Relaxed structures from a DFT study of these cases:
- GeCl4 adsorbed on amorphous Al2O3 with 7.2 OH per nm²
- the reaction O-H* + GeCl4 → O-GeCl3* + HCl on amorphous Al2O3 with 7.2 OH per nm²
- the reaction GeCl4 → GeCl3* + Cl* on amorphous Al2O3 with 7.2 OH per nm²

They can include metastable forms and reference structures, such as a clean host or a free molecule. Learned potentials proposed many of the starting structures, and made any amorphous part.

A slab (Al36Cl4GeH14O61), relaxed in r2SCAN+rVV10 with the first 52 atoms held:
116
Lattice="10.3634 0 0 -0.0736 10.699 0 0 0 30" pbc="T T F"
H 0.559 4.656 6
H 9.607 0.713 6.198
H 5.632 10.403 6.731
O 0.467 5.129 6.828
O 9.748 10.666 6.761
H 9.216 6.821 7.071
O 5.081 10.394 7.52
H 5.85 3.325 7.611
H 1.074 0.032 7.696
O 8.667 6.339 7.703
O 9.895 2.857 7.856
O 7.309 9.059 7.923
O 7.394 1.112 8.008
O 5.21 2.731 8.013
O 2.407 3.369 8.13
Al 9.449 4.684 8.081
Al 1.776 5.05 8.104
O 2.843 6.349 8.106
Al 8.641 10.293 8.097
O 1.708 0.529 8.281
Al 1.059 2.227 8.485
Al 5.694 1.061 8.626
O 7.882 4.029 8.639
O 9.609 8.793 8.656
Al 8.473 2.212 8.85
Al 5.698 9.097 8.78
Al 8.071 7.672 8.858
O 3.776 9.044 9.201
Al 3.864 3.176 9.336
O 0.419 4.942 9.326
O 9.387 0.712 9.424
Al 3.141 7.388 9.432
O 4.031 1.361 9.509
O 6.329 7.542 9.528
Al 2.936 10.63 9.5
O 5.972 10.427 9.972
Al 6.879 4.149 10.114
O 0.801 2.328 10.245
O 5.134 4.168 10.174
Al 10.305 8.272 10.16
O 1.593 7.613 10.329
O 9.011 7.104 10.36
O 7.605 2.534 10.503
O 2.728 4.054 10.619
Al 0.226 0.58 10.739
O 4.096 6.629 10.674
Al 0.954 4.024 10.782
O 1.936 10.629 10.955
O 7.274 5.504 11.122
Al 5.875 6.843 11.183
O 9.971 9.604 11.252
Al 4.009 4.947 11.604
Al 5.882 10.121 11.641
Al 8.892 5.934 11.702
O 10.059 4.553 11.949
Al 8.015 1.81 12.091
Al 1.991 7.275 12.081
O 9.736 1.308 12.211
O 6.369 8.453 12.198
O 4.386 10.547 12.498
O 6.884 0.546 12.581
O 2.476 5.651 12.57
O 5.238 5.97 12.616
O 0.278 7.436 12.67
Al 2.55 10.394 12.683
O 4.497 3.593 12.801
Al 10.099 9.139 12.902
O 2.751 8.53 13.063
O 7.623 3.105 13.195
O 2.297 1.447 13.264
O 8.615 5.931 13.509
O 0.894 10.232 13.532
Al 0.397 1.217 13.725
Al 3.512 2.534 13.793
Al 6.014 3.345 13.797
Al 9.686 4.359 13.812
Al 7.074 8.523 13.877
Al 5.358 0.226 14.043
O 8.823 8.617 13.961
Al 2.251 5.403 14.31
Al 5.142 6.152 14.319
O 0.187 2.888 14.358
O 5.074 1.909 14.49
O 0.544 5.518 14.528
Al 9.959 7.052 14.461
H 1.608 3.337 14.777
O 2.565 3.707 14.761
O 6.494 7.158 14.8
O 6.628 10.001 14.804
O 9.407 0.844 14.949
O 6.043 4.727 14.919
O 3.504 6.55 14.872
Al 2.865 8.337 14.939
O 3.896 9.984 14.899
Al 7.643 5.648 15.098
O 1.004 8.037 15.18
O 8.634 4.166 15.364
Al 9.214 2.514 15.696
Al 8.033 10.649 15.714
O 8.859 6.757 15.943
H 3.887 10.094 15.868
H 0.895 8.282 16.109
O 7.688 1.601 16.391
H 8.575 7.601 16.355
Cl 1.804 0.98 16.548
O 3.049 8.57 16.688
O 8.434 9.391 16.835
H 6.973 1.912 16.951
O 10.172 2.841 17.235
H 3.115 7.82 17.278
H 9.889 3.72 17.531
H 8.901 9.59 17.648
Cl 1.656 4.942 17.691
Ge 1.709 2.737 17.873
Cl 3.928 2.737 18.093
Cl 1.111 2.157 19.839

A slab (Al36Cl4GeH14O61), relaxed in r2SCAN+rVV10 with the first 52 atoms held:
116
Lattice="10.3634 0 0 -0.0736 10.699 0 0 0 30" pbc="T T F"
H 0.559 4.656 6
H 9.607 0.713 6.198
H 5.632 10.403 6.731
O 0.467 5.129 6.828
O 9.748 10.666 6.761
H 9.216 6.821 7.071
O 5.081 10.394 7.52
H 5.85 3.325 7.611
H 1.074 0.032 7.696
O 8.667 6.339 7.703
O 9.895 2.857 7.856
O 7.309 9.059 7.923
O 7.394 1.112 8.008
O 5.21 2.731 8.013
O 2.407 3.369 8.13
Al 9.449 4.684 8.081
Al 1.776 5.05 8.104
O 2.843 6.349 8.106
Al 8.641 10.293 8.097
O 1.708 0.529 8.281
Al 1.059 2.227 8.485
Al 5.694 1.061 8.626
O 7.882 4.029 8.639
O 9.609 8.793 8.656
Al 8.473 2.212 8.85
Al 5.698 9.097 8.78
Al 8.071 7.672 8.858
O 3.776 9.044 9.201
Al 3.864 3.176 9.336
O 0.419 4.942 9.326
O 9.387 0.712 9.424
Al 3.141 7.388 9.432
O 4.031 1.361 9.509
O 6.329 7.542 9.528
Al 2.936 10.63 9.5
O 5.972 10.427 9.972
Al 6.879 4.149 10.114
O 0.801 2.328 10.245
O 5.134 4.168 10.174
Al 10.305 8.272 10.16
O 1.593 7.613 10.329
O 9.011 7.104 10.36
O 7.605 2.534 10.503
O 2.728 4.054 10.619
Al 0.226 0.58 10.739
O 4.096 6.629 10.674
Al 0.954 4.024 10.782
O 1.936 10.629 10.955
O 7.274 5.504 11.122
Al 5.875 6.843 11.183
O 9.971 9.604 11.252
Al 4.009 4.947 11.604
Al 5.886 10.116 11.641
Al 8.887 5.928 11.7
O 10.063 4.556 11.952
Al 8.014 1.815 12.092
Al 1.999 7.271 12.078
O 9.743 1.317 12.221
O 6.378 8.449 12.196
O 4.388 10.531 12.51
O 6.885 0.549 12.574
O 2.487 5.658 12.572
O 5.233 5.975 12.619
O 0.3 7.446 12.687
Al 2.55 10.416 12.681
O 4.514 3.57 12.775
Al 10.097 9.138 12.894
O 2.749 8.546 13.047
O 7.622 3.118 13.176
O 2.317 1.424 13.341
O 8.63 5.938 13.505
O 0.883 10.227 13.545
Al 0.389 1.207 13.739
Al 3.498 2.59 13.85
Al 6.012 3.332 13.79
Al 9.692 4.377 13.816
Al 7.084 8.514 13.879
Al 5.368 0.231 14.036
O 8.835 8.617 13.957
O 0.321 2.93 14.312
Al 2.279 5.356 14.312
Al 5.149 6.14 14.322
O 5.072 1.899 14.495
O 0.564 5.528 14.543
Al 9.991 7.064 14.468
H 1.244 3.252 14.658
O 2.651 3.755 14.812
O 6.5 7.151 14.802
O 6.635 9.996 14.786
O 6.059 4.721 14.915
O 3.508 6.587 14.877
Al 2.88 8.34 14.874
O 9.391 0.949 14.961
O 3.905 9.897 14.951
Al 7.659 5.647 15.094
O 1.071 8.049 15.242
O 8.655 4.148 15.327
Al 8.039 10.656 15.704
Al 9.111 2.529 15.899
O 8.878 6.759 15.928
H 4.081 10.133 15.893
H 0.878 8.119 16.201
H 8.599 7.605 16.349
O 7.574 1.562 16.386
O 3.226 8.268 16.832
O 8.479 9.38 16.776
H 6.959 1.726 17.104
H 2.955 7.381 17.111
O 10.081 2.578 17.303
H 9.146 9.505 17.457
Cl 1.517 0.345 17.571
H 0.142 3.38 17.602
Cl 4.627 10.604 17.798
Ge 2.682 9.418 18.208
Cl 0.846 7.978 18.376
Cl 3.254 9.026 20.226

A slab (Al36Cl4GeH14O61), relaxed in r2SCAN+rVV10 with the first 52 atoms held:
116
Lattice="10.3634 0 0 -0.0736 10.699 0 0 0 30" pbc="T T F"
H 0.559 4.656 6
H 9.607 0.713 6.198
H 5.632 10.403 6.731
O 0.467 5.129 6.828
O 9.748 10.666 6.761
H 9.216 6.821 7.071
O 5.081 10.394 7.52
H 5.85 3.325 7.611
H 1.074 0.032 7.696
O 8.667 6.339 7.703
O 9.895 2.857 7.856
O 7.309 9.059 7.923
O 7.394 1.112 8.008
O 5.21 2.731 8.013
O 2.407 3.369 8.13
Al 9.449 4.684 8.081
Al 1.776 5.05 8.104
O 2.843 6.349 8.106
Al 8.641 10.293 8.097
O 1.708 0.529 8.281
Al 1.059 2.227 8.485
Al 5.694 1.061 8.626
O 7.882 4.029 8.639
O 9.609 8.793 8.656
Al 8.473 2.212 8.85
Al 5.698 9.097 8.78
Al 8.071 7.672 8.858
O 3.776 9.044 9.201
Al 3.864 3.176 9.336
O 0.419 4.942 9.326
O 9.387 0.712 9.424
Al 3.141 7.388 9.432
O 4.031 1.361 9.509
O 6.329 7.542 9.528
Al 2.936 10.63 9.5
O 5.972 10.427 9.972
Al 6.879 4.149 10.114
O 0.801 2.328 10.245
O 5.134 4.168 10.174
Al 10.305 8.272 10.16
O 1.593 7.613 10.329
O 9.011 7.104 10.36
O 7.605 2.534 10.503
O 2.728 4.054 10.619
Al 0.226 0.58 10.739
O 4.096 6.629 10.674
Al 0.954 4.024 10.782
O 1.936 10.629 10.955
O 7.274 5.504 11.122
Al 5.875 6.843 11.183
O 9.971 9.604 11.252
Al 4.009 4.947 11.604
Al 5.888 10.121 11.641
Al 8.892 5.935 11.702
O 10.052 4.544 11.952
Al 8.017 1.816 12.087
Al 1.986 7.265 12.082
O 9.745 1.327 12.212
O 6.373 8.449 12.193
O 4.388 10.532 12.497
O 6.888 0.554 12.576
O 2.475 5.649 12.569
O 5.233 5.973 12.621
O 0.262 7.416 12.658
Al 2.552 10.395 12.688
O 4.518 3.565 12.761
Al 10.095 9.119 12.898
O 2.728 8.533 13.062
O 7.641 3.125 13.18
O 2.307 1.425 13.323
O 8.606 5.922 13.514
O 0.876 10.223 13.536
Al 0.396 1.202 13.714
Al 3.494 2.587 13.822
Al 6.015 3.333 13.775
Al 9.662 4.353 13.807
Al 7.063 8.505 13.873
Al 5.346 0.231 14.039
O 8.814 8.613 13.962
O 0.3 2.912 14.342
Al 2.262 5.355 14.313
Al 5.127 6.144 14.326
O 5.074 1.91 14.488
O 0.541 5.505 14.53
Al 9.951 7.031 14.458
H 1.241 3.248 14.656
O 2.629 3.739 14.79
O 6.489 7.145 14.808
O 6.621 9.991 14.787
O 9.396 0.92 14.928
O 6.042 4.712 14.909
O 3.489 6.572 14.876
Al 2.84 8.337 14.932
O 3.888 9.988 14.9
Al 7.636 5.623 15.103
O 0.974 8.034 15.171
O 8.651 4.131 15.349
Al 8.04 10.653 15.66
Al 9.17 2.509 15.871
O 8.853 6.733 15.948
H 3.886 10.062 15.872
H 0.812 8.399 16.05
O 7.61 1.559 16.373
H 8.57 7.581 16.35
O 2.99 8.644 16.684
O 8.487 9.412 16.791
H 6.985 1.792 17.06
O 10.137 2.46 17.288
H 2.958 7.912 17.298
H 0.316 3.205 17.542
Cl 4.414 2.847 17.577
H 8.963 9.664 17.584
Cl 1.981 5.329 17.786
Cl 5.324 6.18 17.95
Ge 3.897 4.696 18.458
Cl 3.84 4.488 20.56

A slab (Al36Cl4GeH14O61), relaxed in r2SCAN+rVV10 with the first 52 atoms held:
116
Lattice="10.3634 0 0 -0.0736 10.699 0 0 0 30" pbc="T T F"
H 0.559 4.656 6
H 9.607 0.713 6.198
H 5.632 10.403 6.731
O 0.467 5.129 6.828
O 9.748 10.666 6.761
H 9.216 6.821 7.071
O 5.081 10.394 7.52
H 5.85 3.325 7.611
H 1.074 0.032 7.696
O 8.667 6.339 7.703
O 9.895 2.857 7.856
O 7.309 9.059 7.923
O 7.394 1.112 8.008
O 5.21 2.731 8.013
O 2.407 3.369 8.13
Al 9.449 4.684 8.081
Al 1.776 5.05 8.104
O 2.843 6.349 8.106
Al 8.641 10.293 8.097
O 1.708 0.529 8.281
Al 1.059 2.227 8.485
Al 5.694 1.061 8.626
O 7.882 4.029 8.639
O 9.609 8.793 8.656
Al 8.473 2.212 8.85
Al 5.698 9.097 8.78
Al 8.071 7.672 8.858
O 3.776 9.044 9.201
Al 3.864 3.176 9.336
O 0.419 4.942 9.326
O 9.387 0.712 9.424
Al 3.141 7.388 9.432
O 4.031 1.361 9.509
O 6.329 7.542 9.528
Al 2.936 10.63 9.5
O 5.972 10.427 9.972
Al 6.879 4.149 10.114
O 0.801 2.328 10.245
O 5.134 4.168 10.174
Al 10.305 8.272 10.16
O 1.593 7.613 10.329
O 9.011 7.104 10.36
O 7.605 2.534 10.503
O 2.728 4.054 10.619
Al 0.226 0.58 10.739
O 4.096 6.629 10.674
Al 0.954 4.024 10.782
O 1.936 10.629 10.955
O 7.274 5.504 11.122
Al 5.875 6.843 11.183
O 9.971 9.604 11.252
Al 4.009 4.947 11.604
Al 5.883 10.121 11.641
Al 8.891 5.935 11.702
O 10.057 4.553 11.947
Al 8.016 1.809 12.09
Al 1.991 7.275 12.081
O 9.737 1.308 12.212
O 6.369 8.453 12.198
O 4.387 10.546 12.501
O 6.886 0.546 12.58
O 2.475 5.651 12.57
O 5.238 5.97 12.616
O 0.278 7.436 12.669
Al 2.551 10.393 12.684
O 4.496 3.593 12.803
Al 10.099 9.139 12.901
O 2.751 8.529 13.063
O 7.625 3.106 13.194
O 2.298 1.445 13.267
O 8.613 5.931 13.508
O 0.895 10.231 13.532
Al 0.399 1.216 13.724
Al 3.512 2.534 13.796
Al 6.015 3.345 13.796
Al 9.683 4.358 13.808
Al 7.074 8.524 13.877
Al 5.356 0.225 14.047
O 8.823 8.618 13.962
Al 2.25 5.402 14.31
Al 5.142 6.152 14.319
O 0.189 2.888 14.353
O 5.076 1.909 14.49
O 0.542 5.516 14.524
Al 9.959 7.051 14.46
H 1.598 3.335 14.761
O 2.557 3.706 14.759
O 6.494 7.158 14.8
O 6.63 10.004 14.806
O 6.045 4.727 14.918
O 3.504 6.547 14.87
Al 2.866 8.335 14.938
O 3.895 9.984 14.902
O 9.414 0.845 14.953
Al 7.643 5.649 15.097
O 1.004 8.034 15.18
O 8.635 4.165 15.363
Al 9.22 2.515 15.699
Al 8.037 10.649 15.716
O 8.859 6.756 15.942
H 3.884 10.093 15.871
H 0.899 8.27 16.112
O 7.702 1.601 16.403
H 8.576 7.6 16.354
Cl 1.81 0.991 16.575
O 3.052 8.558 16.688
O 8.435 9.388 16.834
H 6.982 1.915 16.953
O 10.191 2.877 17.226
H 3.12 7.801 17.269
H 9.917 3.771 17.482
Cl 1.632 5.011 17.676
H 8.895 9.584 17.651
Ge 1.729 2.798 17.841
Cl 3.954 2.857 17.966
Cl 1.2 2.24 19.831

A slab (Al36Cl4GeH14O61), relaxed in r2SCAN+rVV10 with the first 52 atoms held:
116
Lattice="10.3634 0 0 -0.0736 10.699 0 0 0 30" pbc="T T F"
H 0.559 4.656 6
H 9.607 0.713 6.198
H 5.632 10.403 6.731
O 0.467 5.129 6.828
O 9.748 10.666 6.761
H 9.216 6.821 7.071
O 5.081 10.394 7.52
H 5.85 3.325 7.611
H 1.074 0.032 7.696
O 8.667 6.339 7.703
O 9.895 2.857 7.856
O 7.309 9.059 7.923
O 7.394 1.112 8.008
O 5.21 2.731 8.013
O 2.407 3.369 8.13
Al 9.449 4.684 8.081
Al 1.776 5.05 8.104
O 2.843 6.349 8.106
Al 8.641 10.293 8.097
O 1.708 0.529 8.281
Al 1.059 2.227 8.485
Al 5.694 1.061 8.626
O 7.882 4.029 8.639
O 9.609 8.793 8.656
Al 8.473 2.212 8.85
Al 5.698 9.097 8.78
Al 8.071 7.672 8.858
O 3.776 9.044 9.201
Al 3.864 3.176 9.336
O 0.419 4.942 9.326
O 9.387 0.712 9.424
Al 3.141 7.388 9.432
O 4.031 1.361 9.509
O 6.329 7.542 9.528
Al 2.936 10.63 9.5
O 5.972 10.427 9.972
Al 6.879 4.149 10.114
O 0.801 2.328 10.245
O 5.134 4.168 10.174
Al 10.305 8.272 10.16
O 1.593 7.613 10.329
O 9.011 7.104 10.36
O 7.605 2.534 10.503
O 2.728 4.054 10.619
Al 0.226 0.58 10.739
O 4.096 6.629 10.674
Al 0.954 4.024 10.782
O 1.936 10.629 10.955
O 7.274 5.504 11.122
Al 5.875 6.843 11.183
O 9.971 9.604 11.252
Al 4.009 4.947 11.604
Al 5.88 10.118 11.637
Al 8.895 5.928 11.709
O 10.07 4.552 11.962
Al 8.006 1.819 12.093
Al 1.989 7.276 12.079
O 9.725 1.312 12.207
O 6.369 8.45 12.19
O 4.376 10.546 12.479
O 6.862 0.563 12.577
O 2.476 5.652 12.566
O 5.233 5.975 12.621
O 0.279 7.431 12.673
Al 2.545 10.396 12.688
O 4.495 3.602 12.802
Al 10.098 9.136 12.902
O 2.745 8.528 13.065
O 7.609 3.12 13.182
O 2.292 1.443 13.293
O 8.626 5.923 13.52
O 0.888 10.236 13.529
Al 0.369 1.22 13.725
Al 3.501 2.55 13.781
Al 6.012 3.341 13.809
Al 9.701 4.344 13.841
Al 7.069 8.508 13.87
Al 5.354 0.237 14.016
O 8.819 8.611 13.958
Al 2.257 5.4 14.296
Al 5.142 6.152 14.325
O 0.214 2.882 14.376
O 5.05 1.912 14.488
Al 9.954 7.051 14.467
O 0.559 5.526 14.56
H 1.619 3.338 14.835
O 2.578 3.717 14.788
O 6.499 7.147 14.804
O 6.604 9.988 14.767
O 6.035 4.722 14.934
O 3.496 6.554 14.885
Al 2.857 8.351 14.937
O 3.876 10.003 14.871
O 9.417 0.827 14.957
Al 7.654 5.63 15.107
O 0.994 8.054 15.19
O 8.651 4.156 15.372
Al 8.001 10.66 15.676
Al 9.237 2.501 15.786
H 3.878 10.13 15.836
O 8.854 6.763 15.95
H 0.825 8.412 16.071
O 7.581 1.605 16.269
H 8.544 7.608 16.343
O 3.073 8.631 16.684
O 8.317 9.397 16.824
H 6.974 1.866 16.962
Cl 2.963 1.469 17.104
O 10.136 2.405 17.267
H 3 7.91 17.307
H 8.786 9.632 17.626
H -0.019 3.211 17.737
Cl 0.637 9.851 18.604
Ge 2.234 0.598 18.889
Cl 3.789 10.327 19.841
Cl 1.531 2.12 20.179

A slab (Al36Cl3GeH13O61), relaxed in r2SCAN+rVV10 with the first 52 atoms held:
114
Lattice="10.3634 0 0 -0.0736 10.699 0 0 0 30" pbc="T T F"
H 0.559 4.656 6
H 9.607 0.713 6.198
H 5.632 10.403 6.731
O 0.467 5.129 6.828
O 9.748 10.666 6.761
H 9.216 6.821 7.071
O 5.081 10.394 7.52
H 5.85 3.325 7.611
H 1.074 0.032 7.696
O 8.667 6.339 7.703
O 9.895 2.857 7.856
O 7.309 9.059 7.923
O 7.394 1.112 8.008
O 5.21 2.731 8.013
O 2.407 3.369 8.13
Al 9.449 4.684 8.081
Al 1.776 5.05 8.104
O 2.843 6.349 8.106
Al 8.641 10.293 8.097
O 1.708 0.529 8.281
Al 1.059 2.227 8.485
Al 5.694 1.061 8.626
O 7.882 4.029 8.639
O 9.609 8.793 8.656
Al 8.473 2.212 8.85
Al 5.698 9.097 8.78
Al 8.071 7.672 8.858
O 3.776 9.044 9.201
Al 3.864 3.176 9.336
O 0.419 4.942 9.326
O 9.387 0.712 9.424
Al 3.141 7.388 9.432
O 4.031 1.361 9.509
O 6.329 7.542 9.528
Al 2.936 10.63 9.5
O 5.972 10.427 9.972
Al 6.879 4.149 10.114
O 0.801 2.328 10.245
O 5.134 4.168 10.174
Al 10.305 8.272 10.16
O 1.593 7.613 10.329
O 9.011 7.104 10.36
O 7.605 2.534 10.503
O 2.728 4.054 10.619
Al 0.226 0.58 10.739
O 4.096 6.629 10.674
Al 0.954 4.024 10.782
O 1.936 10.629 10.955
O 7.274 5.504 11.122
Al 5.875 6.843 11.183
O 9.971 9.604 11.252
Al 4.009 4.947 11.604
Al 5.883 10.117 11.641
Al 8.891 5.934 11.701
O 10.057 4.55 11.952
Al 8.01 1.818 12.09
Al 1.989 7.263 12.084
O 9.739 1.327 12.21
O 6.375 8.45 12.197
O 4.386 10.525 12.509
O 6.879 0.551 12.58
O 2.481 5.648 12.575
O 5.238 5.97 12.618
O 0.27 7.423 12.661
Al 2.547 10.399 12.682
O 4.516 3.566 12.767
Al 10.099 9.123 12.895
O 2.725 8.54 13.063
O 7.62 3.119 13.179
O 2.312 1.423 13.323
O 8.616 5.93 13.511
O 0.874 10.231 13.536
Al 0.395 1.213 13.711
Al 3.495 2.586 13.827
Al 6.008 3.336 13.787
Al 9.69 4.374 13.812
Al 7.071 8.512 13.879
Al 5.364 0.237 14.035
O 8.822 8.619 13.96
O 0.314 2.925 14.324
Al 2.277 5.356 14.328
Al 5.137 6.149 14.32
O 5.068 1.906 14.498
O 0.558 5.531 14.533
Al 9.957 7.045 14.463
H 1.258 3.253 14.653
O 2.631 3.736 14.793
O 6.493 7.151 14.806
O 6.632 10.001 14.796
O 9.405 0.936 14.931
O 6.047 4.721 14.917
O 3.499 6.596 14.851
Al 2.845 8.334 14.924
O 3.903 9.949 14.931
Al 7.645 5.629 15.097
O 0.977 8.075 15.192
O 8.662 4.138 15.335
Al 8.054 10.666 15.672
Al 9.183 2.523 15.874
O 8.857 6.738 15.939
H 3.924 10.087 15.891
H 0.695 8.555 15.982
O 7.623 1.569 16.387
H 8.583 7.577 16.365
O 3.05 8.523 16.726
O 8.518 9.41 16.77
H 7.062 1.766 17.137
O 10.175 2.494 17.267
H 0.237 3.283 17.6
H 9.033 9.614 17.553
Cl 2.375 5.506 17.701
Ge 2.584 7.604 18.078
Cl 0.664 8.27 18.78
Cl 3.98 7.853 19.656

A slab (Al36Cl3GeH13O61), relaxed in r2SCAN+rVV10 with the first 52 atoms held:
114
Lattice="10.3634 0 0 -0.0736 10.699 0 0 0 30" pbc="T T F"
H 0.559 4.656 6
H 9.607 0.713 6.198
H 5.632 10.403 6.731
O 0.467 5.129 6.828
O 9.748 10.666 6.761
H 9.216 6.821 7.071
O 5.081 10.394 7.52
H 5.85 3.325 7.611
H 1.074 0.032 7.696
O 8.667 6.339 7.703
O 9.895 2.857 7.856
O 7.309 9.059 7.923
O 7.394 1.112 8.008
O 5.21 2.731 8.013
O 2.407 3.369 8.13
Al 9.449 4.684 8.081
Al 1.776 5.05 8.104
O 2.843 6.349 8.106
Al 8.641 10.293 8.097
O 1.708 0.529 8.281
Al 1.059 2.227 8.485
Al 5.694 1.061 8.626
O 7.882 4.029 8.639
O 9.609 8.793 8.656
Al 8.473 2.212 8.85
Al 5.698 9.097 8.78
Al 8.071 7.672 8.858
O 3.776 9.044 9.201
Al 3.864 3.176 9.336
O 0.419 4.942 9.326
O 9.387 0.712 9.424
Al 3.141 7.388 9.432
O 4.031 1.361 9.509
O 6.329 7.542 9.528
Al 2.936 10.63 9.5
O 5.972 10.427 9.972
Al 6.879 4.149 10.114
O 0.801 2.328 10.245
O 5.134 4.168 10.174
Al 10.305 8.272 10.16
O 1.593 7.613 10.329
O 9.011 7.104 10.36
O 7.605 2.534 10.503
O 2.728 4.054 10.619
Al 0.226 0.58 10.739
O 4.096 6.629 10.674
Al 0.954 4.024 10.782
O 1.936 10.629 10.955
O 7.274 5.504 11.122
Al 5.875 6.843 11.183
O 9.971 9.604 11.252
Al 4.009 4.947 11.604
Al 5.887 10.119 11.641
Al 8.89 5.931 11.701
O 10.055 4.548 11.95
Al 8.016 1.817 12.089
Al 1.992 7.264 12.083
O 9.744 1.326 12.209
O 6.379 8.452 12.191
O 4.389 10.527 12.507
O 6.883 0.555 12.578
O 2.481 5.65 12.577
O 5.233 5.974 12.621
O 0.275 7.431 12.669
Al 2.551 10.403 12.683
O 4.521 3.565 12.765
Al 10.097 9.129 12.897
O 2.736 8.538 13.06
O 7.637 3.122 13.179
O 2.315 1.427 13.322
O 8.617 5.93 13.51
O 0.882 10.23 13.533
Al 0.398 1.21 13.712
Al 3.498 2.59 13.829
Al 6.018 3.334 13.781
Al 9.678 4.364 13.81
Al 7.072 8.509 13.872
Al 5.362 0.239 14.035
O 8.823 8.627 13.967
O 0.312 2.92 14.331
Al 2.27 5.356 14.328
Al 5.142 6.139 14.329
O 5.073 1.908 14.497
O 0.55 5.519 14.524
Al 9.965 7.043 14.459
H 1.254 3.252 14.653
O 2.632 3.738 14.795
O 6.501 7.147 14.795
O 6.625 9.995 14.79
O 9.396 0.929 14.918
O 6.058 4.714 14.909
O 3.501 6.583 14.868
Al 2.853 8.334 14.913
O 3.886 9.967 14.925
Al 7.648 5.63 15.102
O 1.001 8.062 15.185
O 8.664 4.136 15.344
Al 8.054 10.653 15.663
Al 9.179 2.514 15.872
O 8.865 6.744 15.938
H 3.898 10.107 15.884
H 0.81 8.339 16.089
O 7.622 1.557 16.381
H 8.581 7.583 16.357
O 3.047 8.513 16.724
O 8.513 9.408 16.781
H 7.037 1.769 17.109
O 10.154 2.449 17.275
H 0.337 3.178 17.565
H 8.886 9.646 17.631
Cl 1.767 5.781 17.739
Cl 5.172 6.386 17.89
Ge 3.246 7.325 17.927
Cl 3.022 8.211 19.844

A slab (Al36H14O61), relaxed in r2SCAN+rVV10 with the first 52 atoms held:
111
Lattice="10.3634 0 0 -0.0736 10.699 0 0 0 30" pbc="T T F"
H 0.559 4.656 6
H 9.607 0.713 6.199
H 5.632 10.403 6.731
O 0.467 5.129 6.829
O 9.748 10.666 6.761
H 9.216 6.821 7.071
O 5.081 10.394 7.52
H 5.85 3.325 7.611
H 1.074 0.032 7.696
O 8.667 6.339 7.703
O 9.895 2.857 7.856
O 7.309 9.059 7.923
O 7.394 1.112 8.008
O 5.21 2.731 8.013
O 2.407 3.369 8.13
Al 9.449 4.684 8.081
Al 1.776 5.05 8.104
O 2.843 6.349 8.106
Al 8.641 10.293 8.097
O 1.708 0.529 8.281
Al 1.059 2.227 8.485
Al 5.694 1.061 8.626
O 7.882 4.029 8.639
O 9.609 8.793 8.656
Al 8.473 2.212 8.85
Al 5.698 9.097 8.78
Al 8.071 7.672 8.858
O 3.776 9.044 9.201
Al 3.864 3.176 9.336
O 0.419 4.942 9.326
O 9.387 0.712 9.424
Al 3.141 7.388 9.432
O 4.031 1.361 9.509
O 6.329 7.542 9.528
Al 2.936 10.63 9.5
O 5.972 10.427 9.972
Al 6.879 4.149 10.114
O 0.801 2.328 10.245
O 5.134 4.168 10.174
Al 10.305 8.272 10.16
O 1.593 7.613 10.329
O 9.011 7.104 10.36
O 7.605 2.534 10.503
O 2.728 4.054 10.619
Al 0.226 0.58 10.739
O 4.096 6.629 10.674
Al 0.954 4.024 10.781
O 1.936 10.629 10.955
O 7.274 5.504 11.122
Al 5.875 6.843 11.183
O 9.971 9.604 11.252
Al 4.009 4.947 11.604
Al 5.886 10.115 11.643
Al 8.893 5.934 11.695
O 10.063 4.551 11.956
Al 8.006 1.816 12.091
Al 1.986 7.269 12.085
O 9.74 1.336 12.199
O 6.378 8.449 12.206
O 4.388 10.53 12.502
O 6.887 0.543 12.585
O 2.476 5.651 12.569
O 5.23 5.971 12.621
O 0.262 7.418 12.653
Al 2.551 10.396 12.692
O 4.499 3.566 12.766
Al 10.094 9.121 12.899
O 2.717 8.536 13.076
O 7.603 3.127 13.163
O 2.299 1.428 13.318
O 8.616 5.929 13.5
O 0.867 10.232 13.541
Al 0.385 1.216 13.699
Al 3.488 2.581 13.828
Al 5.994 3.327 13.777
Al 9.697 4.376 13.807
Al 7.074 8.512 13.896
Al 5.359 0.228 14.046
O 8.826 8.597 13.978
O 0.318 2.926 14.34
Al 2.277 5.357 14.31
Al 5.121 6.151 14.325
O 5.06 1.905 14.491
O 0.56 5.531 14.546
Al 9.941 7.052 14.454
H 1.271 3.257 14.647
O 2.624 3.738 14.802
O 6.504 7.129 14.792
O 6.64 9.996 14.815
O 9.363 0.956 14.876
O 6.025 4.709 14.911
O 3.483 6.579 14.884
O 3.9 9.982 14.906
Al 2.827 8.345 14.956
Al 7.62 5.603 15.052
O 0.948 8.054 15.196
O 8.654 4.127 15.316
Al 8.052 10.689 15.69
Al 9.163 2.515 15.846
O 8.846 6.672 15.934
H 0.667 8.605 15.94
H 3.905 10.065 15.877
O 7.59 1.618 16.35
H 9.337 6.219 16.625
O 3.019 8.658 16.694
O 8.644 9.631 16.901
H 7.058 1.801 17.125
O 10.079 2.487 17.298
H 2.813 7.984 17.339
H 0.548 2.943 17.397
H 9.106 10.044 17.634
